Relaxed structures: R-3m CdCN2(01-12) on P-3m1 La2O2Se(0001)

4 cells of CdCN2(01-12) on 5 of La2O2Se(0001), with [2-1-10] along [1-100]; the film is strained by −0.1% and −3.4% in the plane and +3.1% along its normal. The learned potential PET-MAD placed the film on the substrate, for up to three pairs of terminations. DFT then relaxed up to 6 Å on each side of the interface, with the rest of the substrate held and the rest of the film rigid, and the same atoms of each slab alone.

The interface (28 C, 28 Cd, 30 La, 56 N, 30 O and 15 Se atoms), relaxed in r2SCAN+rVV10:
187
Lattice="0 7.0564 0 -10.185 -3.5282 0 0 0 53.76" pbc="T T F"
O -6.113 -1.178 6.94
O -8.15 2.351 6.94
O -4.076 2.351 6.94
O -0.002 2.351 6.94
O -2.039 5.879 6.94
La -8.151 -2.352 7.484
La -6.114 1.176 7.484
La -2.04 1.176 7.484
La -4.077 4.704 7.484
La -0.003 4.704 7.484
Se -8.149 0.003 9.564
Se -4.075 0.003 9.564
Se -0.001 0.003 9.564
Se -6.112 3.531 9.564
Se -2.038 3.531 9.564
La -6.111 -1.176 11.638
La -8.148 2.352 11.638
La -4.074 2.352 11.638
La 0 2.352 11.638
La -2.037 5.88 11.638
O -8.148 -2.352 12.268
O -6.111 1.176 12.268
O -2.037 1.176 12.268
O -4.074 4.704 12.268
O 0 4.704 12.268
O -6.111 -1.176 14.038
O -8.148 2.352 14.038
O -4.074 2.352 14.038
O 0 2.352 14.038
O -2.037 5.88 14.038
La -8.148 -2.352 14.668
La -6.111 1.176 14.668
La -2.037 1.176 14.668
La -4.074 4.704 14.668
La 0 4.704 14.668
Se -8.148 0 16.729
Se -4.074 0 16.729
Se 0 0 16.729
Se -6.111 3.528 16.729
Se -2.037 3.528 16.729
La -6.111 -1.176 18.79
La -8.148 2.352 18.79
La -4.074 2.352 18.79
La 0 2.352 18.79
La -2.037 5.88 18.79
O -8.148 -2.352 19.421
O -6.111 1.176 19.421
O -2.037 1.176 19.421
O -4.074 4.704 19.421
O 0 4.704 19.421
O -6.111 -1.176 21.19
O -8.148 2.352 21.19
O -4.074 2.352 21.19
O 0 2.352 21.19
O -2.037 5.88 21.19
La -8.155 -2.345 21.819
La -10.18 1.177 21.826
La -6.111 1.168 21.826
La -2.039 1.171 21.823
La -4.072 4.708 21.814
Se -8.171 -0.034 23.882
Se -4.054 -0.043 23.858
Se -0.001 0.027 23.902
Se -2.041 3.523 23.894
Se -6.117 3.581 23.865
La -8.093 2.364 25.902
La -4.139 2.352 25.866
La -1.976 5.875 25.948
La -6.114 -1.132 25.978
La -0.073 2.416 26.02
O -6.05 1.104 26.244
O -2.312 1.085 26.526
O -9.959 1.163 26.485
O -8.354 -2.32 26.625
O -3.986 4.718 26.68
N -6.777 2.765 28.39
N -6.639 -0.725 28.549
N -1.53 2.945 28.458
N -1.572 6.172 28.515
Cd -2.827 1.016 28.843
Cd -8.127 -2.491 28.904
C -5.646 2.705 28.853
Cd -3.179 4.529 28.875
C -0.462 2.903 29.036
C -0.468 6.209 29.026
C -5.536 -0.68 29.077
Cd -8.063 0.993 29.104
N -4.492 2.652 29.282
N -9.524 -0.713 29.547
N -4.404 -0.651 29.544
N -9.528 2.754 29.521
N -2.538 1.054 31.209
N -7.67 -2.517 31.269
N -2.601 4.508 31.254
N -7.659 1.018 31.369
Cd -3.977 -0.748 31.831
C -1.469 1.036 31.811
Cd -9.132 2.784 31.844
Cd -4.02 2.764 31.779
C -6.573 4.531 31.815
C -1.51 4.518 31.817
Cd -9.117 -0.765 31.86
C -6.547 1.02 31.881
N -5.434 1.021 32.395
N -0.396 1.009 32.406
N -5.47 4.521 32.358
N -0.418 4.536 32.38
N -8.663 -0.71 34.141
N -3.571 -0.71 34.141
N -8.663 2.818 34.141
N -3.571 2.818 34.141
Cd -10.129 -2.549 34.709
C -7.58 -0.784 34.71
C -2.488 -0.784 34.71
Cd -10.129 0.979 34.709
Cd -5.037 0.979 34.709
C -7.58 2.745 34.71
C -2.488 2.745 34.71
Cd -5.037 4.507 34.709
N -6.497 -0.853 35.278
N -6.497 2.675 35.278
N -1.404 2.675 35.278
N -1.404 6.203 35.278
N -9.806 -2.474 37.049
N -9.806 1.054 37.049
N -4.714 1.054 37.049
N -4.714 4.582 37.049
C -8.723 -2.548 37.618
Cd -6.18 -0.785 37.618
C -8.723 0.981 37.618
C -3.631 0.98 37.618
Cd -6.18 2.743 37.618
Cd -1.087 2.743 37.618
C -3.631 4.509 37.618
Cd -1.087 6.271 37.618
N -7.64 -2.617 38.187
N -7.64 0.911 38.187
N -2.547 0.911 38.187
N -2.547 4.439 38.187
N -5.857 -0.71 39.957
N -5.857 2.818 39.957
N -0.765 2.818 39.957
N -0.765 6.346 39.957
C -9.867 -0.784 40.526
C -4.774 -0.784 40.526
Cd -7.323 0.979 40.526
Cd -2.231 0.979 40.526
C -9.867 2.745 40.526
C -4.774 2.745 40.526
Cd -7.323 4.507 40.526
Cd -2.231 4.507 40.526
N -8.783 -0.853 41.095
N -3.691 -0.853 41.095
N -8.783 2.675 41.095
N -3.691 2.675 41.095
N -6.906 0.954 42.85
N -1.814 0.954 42.85
N -6.906 4.482 42.85
N -1.814 4.482 42.85
Cd -8.332 -0.811 43.432
Cd -3.24 -0.811 43.432
C -5.795 0.953 43.365
C -0.703 0.953 43.365
Cd -8.332 2.717 43.432
Cd -3.24 2.717 43.432
C -5.795 4.481 43.365
C -0.703 4.481 43.365
N -9.781 -2.577 43.886
N -9.781 0.952 43.886
N -4.689 0.952 43.886
N -4.689 4.48 43.886
N -8.032 -0.816 45.845
N -2.939 -0.816 45.845
N -8.032 2.712 45.845
N -2.939 2.712 45.845
Cd -9.509 -2.579 46.211
Cd -9.509 0.949 46.211
Cd -4.417 0.949 46.211
Cd -4.417 4.478 46.211
C -6.879 -0.813 46.299
C -6.879 2.715 46.299
C -1.786 2.715 46.299
C -1.786 6.244 46.299
N -5.747 -0.813 46.742
N -5.747 2.716 46.742
N -0.654 2.716 46.742
N -0.654 6.244 46.742

The strained slab of R-3m CdCN2(01-12) alone (28 C, 28 Cd and 56 N atoms), relaxed in r2SCAN+rVV10:
112
Lattice="0 7.0564 0 -10.185 -3.5282 0 0 0 32" pbc="T T F"
N -6.71 -0.782 6.848
N -6.71 2.747 6.848
N -1.618 2.747 6.848
N -1.618 6.275 6.848
C -5.587 -0.781 7.317
C -5.587 2.747 7.317
C -0.494 2.748 7.317
C -0.494 6.276 7.317
Cd -8.046 -2.545 7.399
Cd -8.046 0.983 7.399
Cd -2.953 0.983 7.399
Cd -2.953 4.512 7.399
N -9.532 -0.78 7.79
N -4.439 -0.78 7.79
N -9.532 2.749 7.79
N -4.439 2.749 7.79
N -7.758 -2.543 9.707
N -7.758 0.986 9.707
N -2.665 0.986 9.707
N -2.665 4.514 9.707
Cd -9.209 -0.78 10.187
Cd -4.117 -0.78 10.187
C -6.655 0.985 10.24
C -1.562 0.985 10.24
Cd -9.209 2.748 10.187
Cd -4.117 2.748 10.187
C -6.655 4.513 10.241
C -1.563 4.513 10.24
N -5.548 0.984 10.768
N -0.456 0.984 10.768
N -5.548 4.512 10.768
N -0.456 4.512 10.768
N -8.757 -0.733 12.522
N -3.665 -0.733 12.522
N -8.757 2.795 12.522
N -3.665 2.795 12.522
C -7.674 -0.807 13.091
C -2.582 -0.807 13.091
Cd -5.131 0.955 13.091
Cd -0.038 0.955 13.091
C -7.674 2.721 13.091
C -2.582 2.721 13.091
Cd -5.131 4.484 13.091
Cd -0.038 4.484 13.091
N -6.591 -0.876 13.66
N -6.591 2.652 13.66
N -1.498 2.652 13.66
N -1.498 6.18 13.66
N -9.9 -2.498 15.43
N -9.9 1.031 15.43
N -4.808 1.031 15.43
N -4.808 4.559 15.43
C -8.818 -2.571 15.999
Cd -6.274 -0.809 15.999
C -8.818 0.957 15.999
C -3.725 0.957 15.999
Cd -6.274 2.72 15.999
Cd -1.181 2.72 15.999
C -3.725 4.485 15.999
Cd -1.181 6.248 15.999
N -7.734 -2.64 16.568
N -7.734 0.888 16.568
N -2.642 0.888 16.568
N -2.642 4.416 16.568
N -5.951 -0.733 18.339
N -5.951 2.795 18.339
N -0.859 2.795 18.339
N -0.859 6.323 18.339
C -9.961 -0.807 18.907
C -4.868 -0.807 18.907
Cd -7.417 0.955 18.907
Cd -2.325 0.955 18.907
C -9.961 2.721 18.907
C -4.868 2.721 18.907
Cd -7.417 4.484 18.907
Cd -2.325 4.484 18.907
N -8.877 -0.876 19.476
N -3.785 -0.876 19.476
N -8.877 2.652 19.476
N -3.785 2.652 19.476
N -7 0.931 21.232
N -1.908 0.931 21.232
N -7 4.459 21.232
N -1.908 4.459 21.232
C -5.889 0.929 21.747
C -0.797 0.929 21.747
C -5.889 4.457 21.747
C -0.797 4.457 21.747
Cd -8.426 -0.834 21.813
Cd -3.334 -0.834 21.813
Cd -8.426 2.694 21.813
Cd -3.334 2.694 21.813
N -9.875 -2.6 22.267
N -9.875 0.928 22.267
N -4.783 0.928 22.267
N -4.783 4.457 22.267
N -8.126 -0.839 24.226
N -3.033 -0.839 24.226
N -8.126 2.689 24.226
N -3.033 2.689 24.226
Cd -9.603 -2.602 24.592
Cd -9.603 0.926 24.592
Cd -4.511 0.926 24.592
Cd -4.511 4.454 24.592
C -6.973 -0.836 24.68
C -6.973 2.692 24.68
C -1.88 2.692 24.68
C -1.88 6.22 24.68
N -5.841 -0.836 25.123
N -5.841 2.692 25.123
N -0.748 2.692 25.123
N -0.748 6.221 25.123
